Relaxed crystal structures

Cu2HgGeS4 (Pmn21), relaxed in HSE06:
{"group": "Pmn2_1", "cell": {"a": 7.733, "b": 6.596, "c": 6.34}, "sites": [["Cu", "4b", 0.249, 0.1725, 0], ["Hg", "2a", 0, 0.3452, 0.4997], ["Ge", "2a", 0, 0.6773, 0.0044], ["S", "2a", 0, 0.3498, 0.0975], ["S", "2a", 0, 0.7038, 0.6521], ["S", "4b", 0.2294, 0.8418, 0.1342]]}

Ag2CdSnTe4 (I-42m), relaxed in HSE06:
{"group": "I-42m", "cell": {"a": 6.455, "c": 13.092}, "sites": [["Ag", "4d", 0, 0.5, 0.25], ["Cd", "2a", 0, 0, 0], ["Sn", "2b", 0, 0, 0.5], ["Te", "8i", 0.2441, 0.2441, 0.3731]]}

Ag2CdSnTe4 (I-4), relaxed in HSE06:
{"group": "I-4", "cell": {"a": 6.54, "c": 12.798}, "sites": [["Ag", "2a", 0, 0, 0], ["Ag", "2c", 0, 0.5, 0.25], ["Cd", "2b", 0, 0, 0.5], ["Sn", "2d", 0, 0.5, 0.75], ["Te", "8g", 0.2495, 0.2563, 0.6261]]}
